Relaxed crystal structures

YbIn (Pm-3m), relaxed in r2SCAN:
{"group": "Pm-3m", "cell": {"a": 3.772}, "sites": [["Yb", "1a", 0, 0, 0], ["In", "1b", 0.5, 0.5, 0.5]]}

EuIn (Pm-3m), relaxed in r2SCAN:
{"group": "Pm-3m", "cell": {"a": 3.94}, "sites": [["Eu", "1a", 0, 0, 0], ["In", "1b", 0.5, 0.5, 0.5]]}

LiLuIn2 (Fm-3m), relaxed in PBE:
{"group": "Fm-3m", "cell": {"a": 7.185}, "sites": [["Lu", "4a", 0, 0, 0], ["Li", "4b", 0.5, 0.5, 0.5], ["In", "8c", 0.25, 0.25, 0.25]]}

LiLuIn2 (Fm-3m), relaxed in r2SCAN:
{"group": "Fm-3m", "cell": {"a": 7.122}, "sites": [["Lu", "4a", 0, 0, 0], ["Li", "4b", 0.5, 0.5, 0.5], ["In", "8c", 0.25, 0.25, 0.25]]}

Lu2InH (I-4m2), relaxed in PBE:
{"group": "I-4m2", "cell": {"a": 3.604, "c": 12.51}, "sites": [["Lu", "4e", 0, 0, 0.158], ["In", "2b", 0, 0, 0.5], ["H", "2c", 0, 0.5, 0.25]]}

BaInGeH (P3m1), relaxed in r2SCAN:
{"group": "P3m1", "cell": {"a": 4.547, "c": 5.352}, "sites": [["Ba", "1a", 0, 0, 0], ["In", "1c", "2/3", "1/3", 0.5353], ["Ge", "1b", "1/3", "2/3", 0.4189], ["H", "1c", "2/3", "1/3", 0.8987]]}

EuInGeH (P3m1), relaxed in r2SCAN:
{"group": "P3m1", "cell": {"a": 4.4, "c": 4.96}, "sites": [["Eu", "1a", 0, 0, 0], ["In", "1c", "2/3", "1/3", 0.5378], ["Ge", "1b", "1/3", "2/3", 0.3953], ["H", "1c", "2/3", "1/3", 0.9298]]}

Lu2InH (I-4m2), relaxed in r2SCAN:
{"group": "I-4m2", "cell": {"a": 3.586, "c": 12.399}, "sites": [["Lu", "4e", 0, 0, 0.1581], ["In", "2b", 0, 0, 0.5], ["H", "2c", 0, 0.5, 0.25]]}

LaInGaH (P3m1), relaxed in r2SCAN:
{"group": "P3m1", "cell": {"a": 4.476, "c": 4.657}, "sites": [["La", "1a", 0, 0, 0], ["In", "1c", "2/3", "1/3", 0.5149], ["Ga", "1b", "1/3", "2/3", 0.4434], ["H", "1c", "2/3", "1/3", 0.9664]]}

CeInGaH (P3m1), relaxed in r2SCAN:
{"group": "P3m1", "cell": {"a": 4.455, "c": 4.606}, "sites": [["Ce", "1a", 0, 0, 0], ["In", "1c", "2/3", "1/3", 0.5148], ["Ga", "1b", "1/3", "2/3", 0.4222], ["H", "1c", "2/3", "1/3", 0.959]]}

LaInGaH (P-6m2), relaxed in r2SCAN:
{"group": "P-6m2", "cell": {"a": 4.479, "c": 4.62}, "sites": [["La", "1a", 0, 0, 0], ["In", "1f", "2/3", "1/3", 0.5], ["Ga", "1d", "1/3", "2/3", 0.5], ["H", "1e", "2/3", "1/3", 0]]}

RaInGeH (P3m1), relaxed in r2SCAN:
{"group": "P3m1", "cell": {"a": 4.601, "c": 5.557}, "sites": [["Ra", "1a", 0, 0, 0], ["In", "1c", "2/3", "1/3", 0.5324], ["Ge", "1b", "1/3", "2/3", 0.4226], ["H", "1c", "2/3", "1/3", 0.882]]}

BaInPbH (P3m1), relaxed in r2SCAN:
{"group": "P3m1", "cell": {"a": 4.854, "c": 5.43}, "sites": [["Ba", "1a", 0, 0, 0], ["In", "1c", "2/3", "1/3", 0.5764], ["Pb", "1b", "1/3", "2/3", 0.4215], ["H", "1c", "2/3", "1/3", 0.9314]]}
